Relaxed point defects in CaLaAlO4 (I4mm)

Each is one defect in a periodic cell, named by the atoms that it adds and removes. Nearby atoms may have rearranged, and its site needn't be the most stable one. Unless it was free, the lattice is the bulk crystal's, which may come from another functional.

Ca in place of one O atom (Al9Ca10La9O35, charge +4), loosely relaxed in r2SCAN:
63
Lattice="-5.5519 -5.5519 -6.1731 -5.5519 5.5519 -6.1731 5.5519 -5.5519 -6.1731" pbc="T T T"
La -5.489 -5.551 -15.232
O -3.768 -3.741 -14.675
O -1.868 -9.204 -12.696
O -1.871 -1.902 -12.697
O -1.778 -5.553 -12.595
O -9.226 -1.753 -12.604
O -5.584 -1.712 -12.586
Ca -3.576 -7.476 -12.311
Ca -3.577 -3.632 -12.311
Ca -7.365 -0.002 -12.321
Ca -7.447 -3.105 -12.241
Al -1.828 -9.271 -10.893
Al -1.828 -1.835 -10.894
O -5.564 -3.759 -10.827
O -3.72 -5.553 -10.716
Al -1.827 -5.554 -10.702
Al -5.504 -1.84 -10.666
O -0.018 -9.268 -10.634
O -1.829 -3.665 -10.55
O -3.647 -1.864 -10.588
O -0.018 -1.837 -10.635
O -9.271 -0.002 -10.577
O -1.843 -0.001 -10.643
O -1.83 -7.442 -10.549
O 0.011 -5.554 -10.541
O -7.399 -1.772 -10.486
O -5.503 -0.002 -10.504
Al -5.518 -5.554 -10.412
La -3.747 0.001 -8.927
La -3.643 -7.42 -8.824
La 0.01 -7.41 -8.825
La -3.645 -3.688 -8.827
La 0.018 -3.702 -8.825
La -7.395 -0.001 -8.778
O -5.512 -5.556 -8.595
O -1.903 -5.552 -8.571
O 1.901 -5.558 -8.599
O -5.486 -1.961 -8.608
O -5.486 1.96 -8.607
O 1.781 -1.811 -8.5
O -1.729 -1.694 -8.217
O -1.725 1.683 -8.21
Ca -1.678 -0.009 -6.732
O -3.677 -3.801 -6.432
O -0.032 -3.844 -6.412
O -3.81 -0.004 -6.443
Ca -5.454 -5.553 -6.249
Ca 1.777 -5.553 -6.225
Ca -5.512 -1.811 -6.182
Ca -5.511 1.805 -6.181
Ca -1.895 -2.453 -6.071
O -0.013 -1.796 -4.658
Al -3.73 -3.73 -4.506
Al 0.049 -3.716 -4.492
Al -3.709 -0.001 -4.507
O -1.812 0.001 -4.511
Al -3.731 3.726 -4.508
O 1.905 -3.69 -4.414
O -3.678 -1.887 -4.433
O -3.679 1.884 -4.434
O -1.847 -3.783 -4.313
La -1.871 -1.878 -2.662
La -1.878 1.874 -2.66

Ca in place of one O atom (Al9Ca10La9O35, charge +3, atomic moments summing to 0.3 μB), loosely relaxed in r2SCAN:
63
Lattice="-5.5519 -5.5519 -6.1731 -5.5519 5.5519 -6.1731 5.5519 -5.5519 -6.1731" pbc="T T T"
La -5.446 -5.554 -15.204
O -3.732 -3.711 -14.721
O -1.858 -9.208 -12.687
O -1.859 -1.896 -12.687
O -1.81 -5.553 -12.584
O -9.211 -1.768 -12.599
O -5.558 -1.755 -12.584
Ca -3.638 -7.427 -12.321
Ca -3.638 -3.681 -12.321
Ca -7.37 -0.002 -12.319
Ca -7.399 -3.153 -12.22
Al -1.83 -9.264 -10.873
Al -1.829 -1.843 -10.873
Al -1.834 -5.554 -10.692
O -5.549 -3.707 -10.67
Al -5.501 -1.836 -10.656
O -0.011 -9.252 -10.623
O -1.835 -7.433 -10.552
O -3.708 -5.553 -10.634
O -1.835 -3.674 -10.552
O -3.649 -1.854 -10.591
O -0.011 -1.854 -10.624
O -9.268 -0.002 -10.581
O -1.83 -0.001 -10.637
Al -5.526 -5.554 -10.49
O 0.011 -5.554 -10.526
O -7.39 -1.766 -10.505
O -5.503 -0.002 -10.542
La -3.778 -0.002 -8.937
La -3.651 -7.426 -8.823
La 0.013 -7.404 -8.829
La -7.414 -3.682 -8.831
La -3.651 -3.68 -8.824
La 0.015 -3.705 -8.827
La -7.39 -0.001 -8.773
O 1.944 -5.555 -8.601
O -5.498 -1.89 -8.576
O -5.496 1.885 -8.575
O -1.88 -5.553 -8.541
O 1.82 -1.845 -8.547
O -1.783 -1.763 -8.267
O -1.783 1.758 -8.267
Ca -1.743 -0.003 -6.879
O -3.886 -0.004 -6.459
O -3.659 -3.787 -6.425
O -0.006 -3.799 -6.411
Ca -5.469 -5.554 -6.236
Ca 1.805 -5.554 -6.22
Ca -5.524 -1.805 -6.18
Ca -5.524 1.8 -6.179
Ca -1.847 -2.402 -6.046
O -1.804 -0.002 -4.639
Al -3.718 -3.72 -4.507
Al 0.051 -3.72 -4.483
O 0.004 -1.848 -4.497
Al -3.702 -0.002 -4.547
Al -3.719 3.716 -4.507
O 1.903 -3.701 -4.417
O -3.664 -1.874 -4.444
O -3.664 1.87 -4.445
O -1.838 -3.789 -4.332
La -1.86 -1.875 -2.657
O -0.021 -0.002 -2.43

Ca in place of one La atom (Al9Ca10La8O36, charge -1), relaxed in r2SCAN:
63
Lattice="-5.5519 -5.5519 -6.1731 -5.5519 5.5519 -6.1731 5.5519 -5.5519 -6.1731" pbc="T T T"
O -3.658 -3.659 -14.712
O -5.55 -5.55 -12.67
O -1.84 -9.262 -12.616
O -1.857 -5.551 -12.635
O -5.55 -1.855 -12.635
O -9.265 -1.836 -12.616
O -1.839 -1.84 -12.616
Ca -3.712 -3.713 -12.366
Ca 0 -7.425 -12.332
Ca 0.002 -3.68 -12.332
Ca -7.424 -0.001 -12.331
Ca -3.678 -0.001 -12.333
Ca -0.001 0 -12.289
Al -1.851 -5.551 -10.75
Al -5.551 -1.851 -10.75
Al -1.844 -1.843 -10.709
O 0 -9.248 -10.575
O -1.854 -7.396 -10.612
O -3.706 -5.551 -10.611
O 0 -5.551 -10.596
O -5.552 -3.706 -10.613
O -1.853 -3.706 -10.612
O -7.396 -1.853 -10.611
O -3.707 -1.853 -10.611
O 0 -1.855 -10.576
O -9.249 0.001 -10.576
O -5.551 0.001 -10.597
O -1.855 0.001 -10.575
Ca 0 0.001 -8.872
La -0.002 -7.431 -8.833
La -3.708 -3.706 -8.83
La 0 -3.672 -8.831
La -7.431 0.002 -8.833
La -3.672 0 -8.832
O -1.865 -5.552 -8.519
O 1.864 -5.553 -8.521
O -5.553 -1.864 -8.519
O -1.893 -1.894 -8.539
O 1.895 -1.895 -8.54
O -5.551 1.862 -8.518
O -1.895 1.893 -8.538
O 0.002 -3.695 -6.462
O -3.696 -0.001 -6.462
O -3.714 -3.713 -6.442
Ca -1.838 -1.84 -6.194
Ca 1.838 -1.837 -6.195
Ca -1.842 1.84 -6.193
Al 0 -3.7 -4.578
Al -3.701 0 -4.577
Al 0 0 -4.633
Al -3.708 -3.708 -4.535
Al 3.708 -3.707 -4.537
Al -3.708 3.708 -4.536
O -1.845 -3.697 -4.438
O 1.845 -3.698 -4.438
O -3.698 -1.845 -4.438
O 0.001 -1.846 -4.439
O -1.845 0 -4.44
O -3.698 1.846 -4.438
La -1.842 -1.843 -2.655
La 1.845 -1.845 -2.656
La -1.842 1.841 -2.654
O 0.002 -0.001 -2.314

Ca in place of one Al atom (Al8Ca10La9O36, charge -1), loosely relaxed in r2SCAN:
63
Lattice="-5.5519 -5.5519 -6.1731 -5.5519 5.5519 -6.1731 5.5519 -5.5519 -6.1731" pbc="T T T"
La -5.551 -5.549 -15.071
O -3.672 -7.43 -14.739
O -3.675 -3.681 -14.721
O -1.878 -9.221 -12.636
O -1.931 -5.555 -12.642
O -9.224 -1.878 -12.629
O -5.548 -1.928 -12.645
O -1.876 -1.883 -12.628
Ca -7.446 -3.655 -12.367
Ca -3.658 -3.669 -12.37
Ca 0.003 -7.45 -12.329
Ca 0.004 -3.655 -12.326
Ca -7.447 -0.002 -12.326
Ca -3.65 -0.001 -12.328
Ca 0.003 -0.002 -12.306
Al -1.793 -5.554 -10.795
Al -5.549 -1.795 -10.797
Al -1.848 -9.253 -10.745
O 0.002 -5.554 -10.684
Al -9.251 -1.851 -10.727
Al -1.848 -1.851 -10.732
O -5.548 -0.001 -10.684
O 0.002 -9.262 -10.631
O -1.814 -7.415 -10.612
O -1.811 -3.691 -10.616
O -7.41 -1.814 -10.617
O -3.687 -1.814 -10.615
O 0.002 -1.839 -10.624
O -9.262 0.001 -10.626
O -1.838 0.001 -10.63
O -5.549 -3.51 -10.457
O -3.503 -5.553 -10.434
La 0.003 -7.389 -8.82
La -7.409 -3.692 -8.837
La -3.689 -3.691 -8.837
La 0.002 -3.721 -8.823
La -7.378 -0.003 -8.822
La -3.718 -0.002 -8.821
O -1.873 -1.874 -8.553
O -1.87 1.868 -8.542
O -1.707 -5.554 -8.426
O 1.72 -5.552 -8.429
O -5.549 -1.721 -8.431
O -5.549 1.702 -8.425
O -5.553 -5.545 -8.35
O 0.034 -0.07 -6.686
O -3.669 -3.674 -6.459
O 0.004 -3.622 -6.467
O -3.62 -0.001 -6.472
Ca -1.873 -1.888 -6.2
Ca 1.875 -1.877 -6.211
Al 0.003 -3.758 -4.618
Al -3.698 -3.701 -4.564
Al -3.755 -0.002 -4.625
Ca 0.004 -0.004 -4.575
O -1.859 -3.74 -4.439
O 1.866 -3.738 -4.439
O -3.735 -1.862 -4.441
O -3.736 1.86 -4.446
O 0.004 -2.048 -4.256
O -2.042 0.002 -4.279
La -1.858 -1.86 -2.664
La 1.862 -1.862 -2.659

La in place of one O atom (Al9Ca9La10O35, charge +1, atomic moments summing to 1.1 μB), loosely relaxed in r2SCAN:
63
Lattice="-5.5519 -5.5519 -6.1731 -5.5519 5.5519 -6.1731 5.5519 -5.5519 -6.1731" pbc="T T T"
La -5.393 -5.528 -15.144
O -3.625 -3.654 -14.788
O -1.824 -9.229 -12.664
O -1.842 -1.862 -12.669
O -1.789 -5.566 -12.615
O -9.271 -1.738 -12.597
O -5.564 -1.667 -12.577
Ca -3.658 -7.414 -12.353
Ca -3.703 -3.686 -12.375
Ca -7.462 -3.039 -12.361
Ca -7.372 -0.003 -12.311
Al -1.846 -9.256 -10.826
O -5.601 -3.749 -10.762
Al -1.84 -1.856 -10.833
Al -1.823 -5.555 -10.734
Al -5.504 -1.831 -10.657
O -0.017 -9.236 -10.583
O -1.828 -7.409 -10.594
O -3.688 -5.556 -10.584
O 0.015 -5.555 -10.558
O -1.831 -3.702 -10.604
O -3.671 -1.887 -10.626
O -0.014 -1.88 -10.612
O -9.257 -0.003 -10.583
O -1.843 -0.003 -10.609
O -7.385 -1.76 -10.547
O -5.481 0.002 -10.475
Al -5.493 -5.557 -10.359
La -3.64 -7.433 -8.83
La 0.008 -7.411 -8.79
La -3.642 -3.682 -8.84
La 0.009 -3.721 -8.823
La -7.36 0.002 -8.793
La -3.642 0.008 -8.841
O -5.517 -1.951 -8.589
O 1.892 -1.902 -8.598
O -5.52 1.947 -8.589
O -5.516 -5.556 -8.543
O 1.847 -5.551 -8.54
O -1.852 -5.545 -8.509
O -1.946 -1.937 -8.387
O -2.007 1.899 -8.404
La -1.201 0.001 -6.64
O -0.022 -3.856 -6.425
O -3.745 -3.817 -6.423
O -3.781 0.017 -6.439
Ca -5.5 -5.559 -6.204
Ca 1.794 -5.555 -6.184
Ca -1.946 -2.523 -6.182
Ca -5.521 -1.843 -6.169
Ca -5.517 1.833 -6.173
O -0.048 -1.807 -4.603
Al -3.701 -0.005 -4.555
Al -3.722 -3.717 -4.479
Al 0.045 -3.717 -4.504
O 1.876 -3.668 -4.477
O -3.669 -1.874 -4.484
O -3.66 1.868 -4.474
Al -3.725 3.712 -4.485
O -1.832 -3.8 -4.385
O -1.843 -0.009 -4.321
La -1.891 -1.885 -2.656
La -1.882 1.879 -2.66

La in place of one O atom (Al9Ca9La10O35, charge +3), loosely relaxed in r2SCAN:
63
Lattice="-5.5519 -5.5519 -6.1731 -5.5519 5.5519 -6.1731 5.5519 -5.5519 -6.1731" pbc="T T T"
La -5.551 -5.548 -14.997
O -7.338 -3.701 -14.787
O -3.768 -3.7 -14.784
O -3.667 -7.391 -14.729
O -5.554 -5.516 -12.655
O -5.552 -1.884 -12.655
O -1.849 -5.446 -12.565
O -1.849 -1.955 -12.563
Ca -3.664 -3.701 -12.398
Ca 0.001 -3.7 -12.288
Ca -7.384 0.018 -12.323
Ca -3.72 0.019 -12.324
Ca 0.001 -6.733 -12.219
Ca -0.002 -0.662 -12.214
Al -5.552 -5.54 -10.839
Al -5.552 -1.862 -10.838
O -1.8 -7.399 -10.637
O -3.728 -5.559 -10.582
Al -1.886 -5.543 -10.643
Al -9.218 -1.861 -10.646
Al -1.886 -1.861 -10.642
O -7.376 -1.844 -10.58
O -3.728 -1.844 -10.582
O -9.302 -0.005 -10.629
O -1.802 -0.005 -10.628
O 0 -5.441 -10.477
O -5.551 -3.701 -10.516
O -1.875 -3.702 -10.549
O 0 -1.96 -10.477
O -5.552 -0.03 -10.549
La -3.553 -3.702 -8.982
La -0.002 -7.406 -8.825
La -7.389 0.003 -8.801
La -3.718 0.001 -8.8
La 0 -3.702 -8.741
O -1.888 -5.569 -8.558
O 1.884 -5.569 -8.558
O -1.887 -1.839 -8.557
O -5.551 1.85 -8.471
O -5.554 -1.813 -8.248
La -5.554 -3.7 -6.877
O -3.375 -3.705 -6.408
O -0.001 -3.701 -6.381
O 3.378 -3.707 -6.412
O -3.702 0.107 -6.394
O -3.703 3.599 -6.392
Ca -1.888 1.85 -6.224
Ca -1.832 -1.872 -6.149
Ca 1.832 -1.874 -6.15
Al -3.63 -3.701 -4.462
Al -0.001 -3.701 -4.491
Al 3.628 -3.702 -4.467
O -3.752 -1.846 -4.462
Al -3.666 0.01 -4.472
O 0 -1.82 -4.376
O -1.825 -0.007 -4.407
O -3.677 1.851 -4.376
O -1.823 -3.701 -4.305
O 1.821 -3.701 -4.306
La -2 1.849 -2.811
La -1.836 -1.853 -2.628
La 1.836 -1.851 -2.626
O 0 -0.038 -2.074

La in place of one O atom (Al9Ca9La10O35, charge +5), loosely relaxed in r2SCAN:
63
Lattice="-5.5519 -5.5519 -6.1731 -5.5519 5.5519 -6.1731 5.5519 -5.5519 -6.1731" pbc="T T T"
La -5.466 -5.555 -15.301
O -3.782 -3.743 -14.698
O -1.878 -9.191 -12.703
O -1.88 -1.915 -12.704
O -1.797 -5.554 -12.597
O -9.259 -1.729 -12.603
O -5.59 -1.694 -12.587
Ca -3.564 -7.462 -12.32
Ca -3.564 -3.645 -12.321
Ca -7.479 -2.963 -12.28
Ca -7.357 -0.003 -12.309
O -5.599 -3.8 -10.908
Al -1.84 -1.84 -10.911
O -3.702 -5.554 -10.678
Al -1.82 -5.554 -10.707
Al -5.503 -1.849 -10.674
O -0.029 -9.27 -10.639
O 0.014 -5.553 -10.587
O -3.655 -1.887 -10.591
O -0.029 -1.837 -10.641
O -9.257 -0.002 -10.587
O -1.869 -0.002 -10.638
O -1.824 -7.442 -10.544
O -1.823 -3.665 -10.545
O -7.396 -1.765 -10.474
O -5.5 -0.002 -10.508
Al -5.479 -5.554 -10.354
La -3.758 -0.005 -8.96
La -3.633 -7.416 -8.826
La 0.011 -7.395 -8.827
La -7.429 -3.658 -8.829
La -3.635 -3.691 -8.827
La 0.019 -3.711 -8.826
La -7.395 0.002 -8.774
O -5.475 -5.556 -8.568
O -1.878 -5.551 -8.556
O 1.846 -5.555 -8.602
O -5.478 -1.978 -8.619
O -5.474 1.975 -8.619
O 1.773 -1.813 -8.524
O -1.736 -1.692 -8.192
O -1.737 1.683 -8.191
La -1.522 -0.006 -6.617
O -0.038 -3.862 -6.414
O -3.71 -3.825 -6.43
O -3.693 -0.005 -6.418
Ca -5.441 -5.553 -6.261
Ca 1.757 -5.555 -6.239
Ca -5.516 -1.834 -6.174
Ca -5.517 1.829 -6.174
Ca -1.929 -2.594 -6.108
Al 3.712 -3.715 -4.737
O -0.048 -1.755 -4.737
Al -3.738 -3.726 -4.484
Al 0.049 -3.707 -4.502
Al -3.738 3.722 -4.487
O 1.896 -3.669 -4.418
O -3.671 -1.888 -4.445
Al -3.722 -0.002 -4.437
O -1.829 -0.002 -4.362
O -3.67 1.884 -4.448
O -1.844 -3.79 -4.302
La -1.874 -1.899 -2.657

La in place of one O atom (Al9Ca9La10O35, charge -1), loosely relaxed in r2SCAN:
63
Lattice="-5.5519 -5.5519 -6.1731 -5.5519 5.5519 -6.1731 5.5519 -5.5519 -6.1731" pbc="T T T"
Ca -5.547 -5.554 -18.504
La -5.23 -5.554 -14.973
O -3.605 -7.49 -14.737
O -3.607 -3.614 -14.739
O -1.804 -9.242 -12.647
O -1.774 -5.554 -12.575
O -1.805 -1.865 -12.648
O -9.223 -1.752 -12.602
O -5.552 -1.681 -12.586
Ca 0.003 -7.374 -12.321
Ca -3.704 -3.693 -12.336
Ca 0.003 -3.736 -12.322
Ca -7.345 -3.104 -12.32
Ca -7.383 -0.002 -12.315
Al -1.835 -1.838 -10.763
Al -1.828 -5.554 -10.676
O -3.685 -1.859 -10.661
Al -9.255 -1.845 -10.699
Al -5.507 -1.821 -10.66
O -1.859 -0.001 -10.675
O 0.01 -9.236 -10.609
O -1.834 -7.409 -10.601
Al -5.525 -5.553 -10.58
O -3.69 -5.553 -10.588
O -5.558 -3.677 -10.619
O -1.832 -3.699 -10.601
O 0.011 -1.87 -10.613
O -7.376 -1.762 -10.555
O -9.234 -0.002 -10.592
O 0.006 -5.554 -10.471
O -5.509 -0.002 -10.518
La -3.763 -0.004 -8.889
La -3.668 -7.413 -8.828
La 0.006 -7.45 -8.799
La -7.409 -3.682 -8.825
La -3.67 -3.694 -8.83
La 0.013 -3.658 -8.795
La -7.365 0 -8.736
O 1.919 -5.558 -8.564
O -1.883 -5.552 -8.522
O -1.995 -1.979 -8.523
O -5.516 -1.897 -8.55
O -5.513 1.892 -8.549
O -2 1.977 -8.512
La -1.569 -0.004 -6.987
O 0.003 -3.876 -6.411
O -3.674 -3.802 -6.427
O -3.981 -0.004 -6.411
Ca 1.848 -5.555 -6.189
Ca 1.847 -1.865 -6.163
Ca -1.792 -2.457 -6.147
Al 3.717 -3.717 -4.592
Al -3.703 -3.711 -4.522
Al 0.045 -3.735 -4.484
O 1.867 -3.697 -4.485
O -3.66 -1.869 -4.47
Al -3.715 -0.001 -4.531
O -1.837 0 -4.475
O -3.66 1.866 -4.473
O -1.824 -3.794 -4.381
O -0.007 -1.878 -4.445
La -1.852 -1.875 -2.653
O -0.023 -0.002 -2.419

La in place of one O atom (Al9Ca9La10O35, charge -3), loosely relaxed in r2SCAN:
63
Lattice="-5.5519 -5.5519 -6.1731 -5.5519 5.5519 -6.1731 5.5519 -5.5519 -6.1731" pbc="T T T"
Ca -5.35 -5.551 -18.254
O -3.796 -7.305 -14.719
O -3.796 -3.799 -14.717
O -5.53 -1.686 -12.719
O -1.716 -5.553 -12.628
O -9.115 -1.942 -12.583
O -2.069 -9.017 -12.523
O -2.067 -2.086 -12.523
Ca -3.667 -7.396 -12.334
Ca 0.041 -7.369 -12.295
Ca -3.657 -3.711 -12.333
Ca 0.042 -3.733 -12.295
Al -5.501 -5.551 -11.005
O -3.664 -5.553 -10.873
O -5.517 -3.653 -10.926
Al -5.529 -1.822 -10.887
Al -9.211 -1.864 -10.75
O 0.013 -9.227 -10.669
Al -1.836 -5.552 -10.718
Al -1.89 -1.882 -10.688
O 0.013 -1.875 -10.668
O -1.837 0.001 -10.713
O 0.038 -5.551 -10.602
O -7.358 -1.803 -10.632
O -3.73 -1.825 -10.555
O -9.201 0.001 -10.62
O -5.531 0.001 -10.635
O -1.833 -7.377 -10.534
O -1.834 -3.726 -10.537
La -0.009 0.001 -8.868
La -0.024 -7.388 -8.849
La -3.885 -3.772 -8.806
La -0.026 -3.714 -8.849
La -7.321 -0.002 -8.802
La -3.723 0.001 -8.823
La -7.467 -3.319 -8.655
La -7.469 3.319 -8.654
O -1.864 -5.551 -8.576
O 1.808 -5.55 -8.587
O -1.826 -1.799 -8.595
O -1.823 1.799 -8.592
O -5.507 -1.733 -8.44
O -5.509 1.735 -8.441
O -0.096 -0.013 -6.617
O 0.023 -3.852 -6.542
O -3.562 -3.607 -6.41
O -3.611 0.001 -6.389
Ca -1.849 -5.551 -6.233
Ca 1.921 -5.55 -6.238
Ca -1.902 -1.827 -6.185
Ca -1.906 1.826 -6.184
Al 0.023 -3.729 -4.706
O 0.031 -1.898 -4.734
Al -3.659 -3.686 -4.577
O -1.808 -3.75 -4.456
Al 3.662 -3.668 -4.516
O 1.822 -3.725 -4.379
O -3.666 -1.86 -4.379
Al -3.609 0.001 -4.409
O -1.747 0.003 -4.425
O -3.668 1.862 -4.38
La 1.668 -1.778 -2.632
La -0.535 -0.002 -2.159

La in place of one O atom (Al9Ca9La10O35, charge +2, atomic moments summing to 1.7 μB), loosely relaxed in r2SCAN:
63
Lattice="-5.5519 -5.5519 -6.1731 -5.5519 5.5519 -6.1731 5.5519 -5.5519 -6.1731" pbc="T T T"
La -5.417 -5.553 -15.181
O -3.681 -3.666 -14.768
O -1.838 -9.231 -12.677
O -1.838 -1.875 -12.677
O -1.798 -5.554 -12.61
O -9.275 -1.725 -12.592
O -5.581 -1.703 -12.592
Ca -3.654 -7.414 -12.354
Ca -3.655 -3.696 -12.353
Ca -7.499 -3.014 -12.322
Ca -7.37 -0.001 -12.308
Al -1.843 -9.256 -10.852
Al -1.843 -1.852 -10.852
O -5.596 -3.743 -10.766
Al -1.821 -5.554 -10.726
Al -5.502 -1.837 -10.67
O -0.02 -9.248 -10.603
O -1.826 -7.415 -10.59
O -3.682 -5.554 -10.583
O 0.018 -5.553 -10.563
O -1.826 -3.693 -10.59
O -3.667 -1.883 -10.627
O -0.02 -1.859 -10.603
O -9.261 -0.002 -10.57
O -1.844 -0.002 -10.614
O -7.387 -1.754 -10.529
O -5.484 -0.002 -10.493
Al -5.486 -5.554 -10.383
La -3.666 0 -8.867
La -3.636 -7.441 -8.834
La 0.008 -7.404 -8.822
La -3.633 -3.67 -8.833
La 0.004 -3.704 -8.82
La -7.367 -0.004 -8.786
O -5.514 -5.555 -8.56
O 1.846 -5.552 -8.567
O -5.503 -1.942 -8.588
O 1.87 -1.892 -8.595
O -5.507 1.936 -8.586
O -1.84 -5.556 -8.52
O -1.922 -1.89 -8.339
O -1.922 1.889 -8.341
La -1.28 0.005 -6.673
O -0.029 -3.851 -6.418
O -3.724 -3.83 -6.419
O -3.762 -0.004 -6.438
Ca -5.485 -5.555 -6.225
Ca 1.789 -5.554 -6.196
Ca -5.515 -1.839 -6.173
Ca -5.515 1.834 -6.173
Ca -1.949 -2.542 -6.147
O -0.044 -1.813 -4.593
Al -3.729 -3.72 -4.47
Al 0.049 -3.719 -4.497
O 1.885 -3.673 -4.455
O -3.667 -1.878 -4.476
Al -3.701 -0.002 -4.542
O -3.667 1.873 -4.477
Al -3.728 3.716 -4.47
O -1.836 -3.802 -4.355
O -1.836 -0.003 -4.372
La -1.886 -1.883 -2.661
La -1.884 1.881 -2.662

La in place of one O atom (Al9Ca9La10O35, charge +4, atomic moments summing to 0.4 μB), loosely relaxed in r2SCAN:
63
Lattice="-5.5519 -5.5519 -6.1731 -5.5519 5.5519 -6.1731 5.5519 -5.5519 -6.1731" pbc="T T T"
La -5.359 -5.554 -15.226
O -3.725 -3.713 -14.722
O -7.347 -3.708 -14.422
O -1.847 -9.241 -12.68
O -1.849 -1.863 -12.68
O -1.798 -5.554 -12.585
O -9.227 -1.756 -12.591
O -5.549 -1.739 -12.588
Ca -3.62 -7.432 -12.318
Ca -3.619 -3.675 -12.319
Ca -7.375 -0.002 -12.319
Ca -7.398 -3.04 -12.217
Al -1.827 -9.272 -10.868
Al -1.827 -1.836 -10.868
Al -1.833 -5.554 -10.7
O -5.561 -3.717 -10.707
Al -5.496 -1.846 -10.666
O -0.01 -9.259 -10.607
O -1.833 -7.436 -10.561
O -3.705 -5.553 -10.645
O -1.832 -3.671 -10.562
O -3.65 -1.856 -10.597
O -0.01 -1.847 -10.607
O -9.253 -0.002 -10.593
O -5.512 -0.002 -10.563
O -1.837 -0.002 -10.564
Al -5.51 -5.554 -10.464
O 0.006 -5.554 -10.518
O -7.386 -1.75 -10.486
La -3.846 -0.003 -9.007
La -3.651 -7.417 -8.82
La 0.009 -7.398 -8.832
La -7.408 -3.675 -8.824
La -3.649 -3.693 -8.823
La 0.01 -3.71 -8.83
La -7.385 -0.001 -8.76
O 1.94 -5.554 -8.626
O -5.49 -1.891 -8.589
O -5.49 1.885 -8.588
O -1.887 -5.555 -8.537
O 1.826 -1.844 -8.548
O -1.793 -1.847 -8.249
La -1.766 -0.001 -6.931
O -3.676 -3.8 -6.418
O 0.003 -3.816 -6.414
O -3.903 -0.004 -6.434
Ca -5.469 -5.554 -6.246
Ca 1.81 -5.555 -6.249
Ca -5.531 -1.823 -6.17
Ca -5.531 1.818 -6.169
Ca -1.848 -2.516 -6.045
O -1.805 -0.002 -4.603
Al -3.721 -3.715 -4.497
Al 0.056 -3.71 -4.494
O -3.656 -1.874 -4.451
O -0.01 -1.839 -4.535
Al -3.716 -0.002 -4.473
O -3.656 1.87 -4.452
Al -3.721 3.711 -4.497
O 1.902 -3.7 -4.423
O -1.834 -3.806 -4.313
La -1.856 -1.881 -2.652
O -0.011 -0.003 -2.432

La in place of one O atom (Al9Ca9La10O35, charge -2, atomic moments summing to 0.8 μB), loosely relaxed in r2SCAN:
63
Lattice="-5.5519 -5.5519 -6.1731 -5.5519 5.5519 -6.1731 5.5519 -5.5519 -6.1731" pbc="T T T"
Ca -5.3 -5.55 -18.197
O -3.797 -3.778 -14.695
O -1.717 -5.552 -12.653
O -5.544 -1.748 -12.709
O -2.013 -2.008 -12.586
O -9.135 -1.914 -12.59
Ca -3.668 -3.68 -12.32
O -3.665 -5.554 -10.874
Al -5.511 -5.55 -10.947
Al -5.523 -1.82 -10.867
Al -1.83 -5.553 -10.758
O -5.537 -3.655 -10.824
Al -9.221 -1.861 -10.758
O 0.018 -9.231 -10.656
Al -1.876 -1.872 -10.71
O 0.017 -1.869 -10.657
O -5.519 0.001 -10.667
O -1.824 0.001 -10.682
O -1.833 -7.387 -10.595
O 0.042 -5.552 -10.623
O -1.833 -3.718 -10.592
O -7.369 -1.787 -10.646
O -3.714 -1.834 -10.596
O -9.2 0.001 -10.573
La -0.039 -7.385 -8.854
La -0.037 -3.716 -8.857
La -3.867 -3.791 -8.812
La -7.319 -0.001 -8.803
La -3.708 0 -8.829
La -0.013 0.001 -8.826
La -7.485 -3.289 -8.736
O -1.865 -5.552 -8.59
O 1.773 -5.548 -8.577
O -1.84 -1.827 -8.593
O -1.84 1.827 -8.589
O 1.755 -1.773 -8.524
O -5.507 -1.73 -8.48
O -5.504 1.73 -8.481
O -0.146 -0.011 -6.562
O 0.006 -3.787 -6.532
O -3.582 -3.635 -6.416
O 3.541 -3.549 -6.417
O -3.582 0 -6.381
Ca -1.842 -5.551 -6.232
Ca 1.908 -5.552 -6.234
Ca -1.891 -1.834 -6.192
Ca -1.894 1.832 -6.192
Ca 1.876 -1.876 -6.149
Ca -5.505 -1.819 -6.146
Ca -5.505 1.82 -6.145
Al 0.027 -3.73 -4.688
Al -3.668 -3.688 -4.584
O 0.01 -1.893 -4.629
O -1.818 -3.764 -4.468
Al 3.676 -3.68 -4.541
O 1.838 -3.713 -4.425
O -3.661 -1.866 -4.389
Al -3.612 0.001 -4.409
O -3.665 1.87 -4.393
O -1.749 0.008 -4.307
La -1.931 -2.261 -2.557
La 1.693 -1.765 -2.637
La -0.571 -0.014 -2.03
